Relaxed structures: Ni5B3

In Ni5B3, one Ni atom in 20 (4-fold site) was replaced by Zn, Pt or Au. All runs used one cell of 32 atoms, in which the atoms and the lattice relaxed.

Ni5B3 (Fmmm), relaxed in r2SCAN:
{"group": "Fmmm", "cell": {"a": 7.291, "b": 7.292, "c": 10.152}, "sites": [["B", "8f", 0.25, 0.25, 0.25], ["B", "8g", 0.1226, 0, 0.5], ["B", "8h", 0, 0.1225, 0], ["Ni", "8e", 0.25, 0.25, 0], ["Ni", "16m", 0, 0.1726, 0.353], ["Ni", "16n", 0.1726, 0, 0.1471]]}

Ni5B3 (Fmmm), relaxed in HSEsol:
{"group": "Fmmm", "cell": {"a": 7.235, "b": 7.237, "c": 10.013}, "sites": [["B", "8f", 0.25, 0.25, 0.25], ["B", "8g", 0.1239, 0, 0.5], ["B", "8h", 0, 0.1237, 0], ["Ni", "8e", 0.25, 0.25, 0], ["Ni", "16m", 0, 0.1721, 0.3531], ["Ni", "16n", 0.1721, 0, 0.1469]]}

Zn substituting for Ni (4-fold site) in Ni5B3 (Fmmm), 1 in 20, relaxed in r2SCAN:
{"group": "C2/m", "cell": {"a": 7.371, "b": 10.03, "c": 7.381, "beta": 90.06}, "sites": [["B", "4g", 0, 0.2571, 0], ["B", "4h", 0, 0.2486, 0.5], ["B", "4i", 0.1253, 0.5, 0.2501], ["B", "4i", 0.1346, 0, 0.7391], ["B", "4i", 0.2375, 0.5, 0.8651], ["B", "4i", 0.2489, 0.5, 0.6254], ["Ni", "2b", 0, 0.5, 0], ["Ni", "2c", 0, 0, 0.5], ["Ni", "2d", 0, 0.5, 0.5], ["Ni", "8j", 0.0764, 0.3504, 0.7486], ["Ni", "8j", 0.0776, 0.1427, 0.2483], ["Ni", "8j", 0.2479, 0.1452, 0.9229], ["Ni", "8j", 0.2486, 0.3526, 0.4225], ["Zn", "2a", 0, 0, 0]]}

Zn substituting for Ni (4-fold site) in Ni5B3 (Fmmm), 1 in 20, relaxed in PBEsol:
{"group": "C2/m", "cell": {"a": 7.347, "b": 10.036, "c": 7.356, "beta": 90.06}, "sites": [["B", "4g", 0, 0.2572, 0], ["B", "4h", 0, 0.2484, 0.5], ["B", "4i", 0.1246, 0.5, 0.2501], ["B", "4i", 0.1343, 0, 0.7391], ["B", "4i", 0.2376, 0.5, 0.8655], ["B", "4i", 0.249, 0.5, 0.6247], ["Ni", "2b", 0, 0.5, 0], ["Ni", "2c", 0, 0, 0.5], ["Ni", "2d", 0, 0.5, 0.5], ["Ni", "8j", 0.077, 0.3501, 0.7485], ["Ni", "8j", 0.0778, 0.1432, 0.2482], ["Ni", "8j", 0.2479, 0.1456, 0.9226], ["Ni", "8j", 0.2485, 0.3521, 0.422], ["Zn", "2a", 0, 0, 0]]}

Zn substituting for Ni (4-fold site) in Ni5B3 (Fmmm), 1 in 20, relaxed in HSE06:
{"group": "C2/m", "cell": {"a": 7.384, "b": 9.954, "c": 7.397, "beta": 90.11}, "sites": [["B", "4g", 0, 0.2597, 0], ["B", "4h", 0, 0.2491, 0.5], ["B", "4i", 0.1247, 0.5, 0.2501], ["B", "4i", 0.1347, 0, 0.7376], ["B", "4i", 0.2351, 0.5, 0.8641], ["B", "4i", 0.2484, 0.5, 0.6242], ["Ni", "2b", 0, 0.5, 0], ["Ni", "2c", 0, 0, 0.5], ["Ni", "2d", 0, 0.5, 0.5], ["Ni", "8j", 0.0758, 0.3503, 0.7489], ["Ni", "8j", 0.078, 0.1412, 0.2482], ["Ni", "8j", 0.2472, 0.1443, 0.9229], ["Ni", "8j", 0.2492, 0.3531, 0.4224], ["Zn", "2a", 0, 0, 0]]}

Pt substituting for Ni (4-fold site) in Ni5B3 (Fmmm), 1 in 20, relaxed in r2SCAN:
{"group": "C2/m", "cell": {"a": 7.373, "b": 10.171, "c": 7.388, "beta": 90.08}, "sites": [["B", "4g", 0, 0.2497, 0], ["B", "4h", 0, 0.2528, 0.5], ["B", "4i", 0.1252, 0.5, 0.251], ["B", "4i", 0.1335, 0, 0.7394], ["B", "4i", 0.2404, 0.5, 0.8671], ["B", "4i", 0.2496, 0, 0.3737], ["Ni", "2b", 0, 0.5, 0], ["Ni", "2c", 0, 0, 0.5], ["Ni", "2d", 0, 0.5, 0.5], ["Ni", "8j", 0.0783, 0.354, 0.7509], ["Ni", "8j", 0.08, 0.1512, 0.2622], ["Ni", "8j", 0.2377, 0.3486, 0.0843], ["Ni", "8j", 0.2498, 0.1464, 0.5751], ["Pt", "2a", 0, 0, 0]]}

Pt substituting for Ni (4-fold site) in Ni5B3 (Fmmm), 1 in 20, relaxed in PBEsol:
{"group": "C2/m", "cell": {"a": 7.349, "b": 10.169, "c": 7.363, "beta": 90.09}, "sites": [["B", "4g", 0, 0.2487, 0], ["B", "4h", 0, 0.2529, 0.5], ["B", "4i", 0.1246, 0.5, 0.2508], ["B", "4i", 0.133, 0, 0.7396], ["B", "4i", 0.2403, 0.5, 0.8677], ["B", "4i", 0.2496, 0, 0.3743], ["Ni", "2b", 0, 0.5, 0], ["Ni", "2c", 0, 0, 0.5], ["Ni", "2d", 0, 0.5, 0.5], ["Ni", "8j", 0.0785, 0.3536, 0.7509], ["Ni", "8j", 0.0803, 0.1514, 0.2618], ["Ni", "8j", 0.238, 0.3485, 0.0843], ["Ni", "8j", 0.2497, 0.1468, 0.5754], ["Pt", "2a", 0, 0, 0]]}

Pt substituting for Ni (4-fold site) in Ni5B3 (Fmmm), 1 in 20, relaxed in HSE06:
{"group": "C2/m", "cell": {"a": 7.373, "b": 10.11, "c": 7.389, "beta": 90.09}, "sites": [["B", "4g", 0, 0.2499, 0], ["B", "4h", 0, 0.2521, 0.5], ["B", "4i", 0.124, 0.5, 0.2513], ["B", "4i", 0.1337, 0, 0.7393], ["B", "4i", 0.2407, 0.5, 0.867], ["B", "4i", 0.2494, 0, 0.3749], ["Ni", "2b", 0, 0.5, 0], ["Ni", "2c", 0, 0, 0.5], ["Ni", "2d", 0, 0.5, 0.5], ["Ni", "8j", 0.0785, 0.355, 0.751], ["Ni", "8j", 0.0793, 0.1506, 0.2619], ["Ni", "8j", 0.2376, 0.3493, 0.0841], ["Ni", "8j", 0.2497, 0.3541, 0.4251], ["Pt", "2a", 0, 0, 0]]}

Au substituting for Ni (4-fold site) in Ni5B3 (Fmmm), 1 in 20, relaxed in r2SCAN:
{"group": "C2/m", "cell": {"a": 7.387, "b": 10.202, "c": 7.404, "beta": 90.0}, "sites": [["Au", "2a", 0, 0, 0], ["B", "4g", 0, 0.2595, 0], ["B", "4h", 0, 0.2532, 0.5], ["B", "4i", 0.1252, 0.5, 0.2506], ["B", "4i", 0.1362, 0, 0.7345], ["B", "4i", 0.236, 0.5, 0.864], ["B", "4i", 0.2492, 0, 0.3739], ["Ni", "2b", 0, 0.5, 0], ["Ni", "2c", 0, 0, 0.5], ["Ni", "2d", 0, 0.5, 0.5], ["Ni", "8j", 0.0782, 0.3534, 0.7499], ["Ni", "8j", 0.0789, 0.1507, 0.2627], ["Ni", "8j", 0.2387, 0.3488, 0.0845], ["Ni", "8j", 0.2497, 0.1465, 0.5741]]}

Au substituting for Ni (4-fold site) in Ni5B3 (Fmmm), 1 in 20, relaxed in PBEsol:
{"group": "C2/m", "cell": {"a": 7.362, "b": 10.197, "c": 7.378, "beta": 90.01}, "sites": [["Au", "2a", 0, 0, 0], ["B", "4g", 0, 0.258, 0], ["B", "4h", 0, 0.2533, 0.5], ["B", "4i", 0.1245, 0.5, 0.2505], ["B", "4i", 0.1357, 0, 0.7349], ["B", "4i", 0.2362, 0.5, 0.8646], ["B", "4i", 0.2492, 0, 0.3745], ["Ni", "2b", 0, 0.5, 0], ["Ni", "2c", 0, 0, 0.5], ["Ni", "2d", 0, 0.5, 0.5], ["Ni", "8j", 0.0784, 0.3531, 0.75], ["Ni", "8j", 0.0792, 0.1509, 0.2621], ["Ni", "8j", 0.2392, 0.3487, 0.0845], ["Ni", "8j", 0.2497, 0.1469, 0.5745]]}

Au substituting for Ni (4-fold site) in Ni5B3 (Fmmm), 1 in 20, relaxed in HSE06:
{"group": "C2/m", "cell": {"a": 7.393, "b": 10.139, "c": 7.405, "beta": 90.02}, "sites": [["Au", "2a", 0, 0, 0], ["B", "4g", 0, 0.2618, 0], ["B", "4h", 0, 0.2523, 0.5], ["B", "4i", 0.1241, 0.5, 0.7493], ["B", "4i", 0.1364, 0, 0.266], ["B", "4i", 0.2359, 0.5, 0.1362], ["B", "4i", 0.2492, 0, 0.625], ["Ni", "2b", 0, 0.5, 0], ["Ni", "2c", 0, 0, 0.5], ["Ni", "2d", 0, 0.5, 0.5], ["Ni", "8j", 0.0783, 0.15, 0.7373], ["Ni", "8j", 0.0783, 0.3541, 0.25], ["Ni", "8j", 0.2387, 0.3496, 0.9156], ["Ni", "8j", 0.2499, 0.1458, 0.4263]]}

Au substituting for Ni (4-fold site) in Ni5B3 (Fmmm), 1 in 20, relaxed in HSEsol:
{"group": "C2/m", "cell": {"a": 7.343, "b": 10.032, "c": 7.357, "beta": 90.01}, "sites": [["Au", "2a", 0, 0, 0], ["B", "4g", 0, 0.2609, 0], ["B", "4h", 0, 0.2524, 0.5], ["B", "4i", 0.1233, 0.5, 0.7493], ["B", "4i", 0.1355, 0, 0.2659], ["B", "4i", 0.2358, 0.5, 0.1353], ["B", "4i", 0.2493, 0, 0.6243], ["Ni", "2b", 0, 0.5, 0], ["Ni", "2c", 0, 0, 0.5], ["Ni", "2d", 0, 0.5, 0.5], ["Ni", "8j", 0.0786, 0.3537, 0.25], ["Ni", "8j", 0.079, 0.1501, 0.7375], ["Ni", "8j", 0.2389, 0.3494, 0.915], ["Ni", "8j", 0.2498, 0.1461, 0.4258]]}
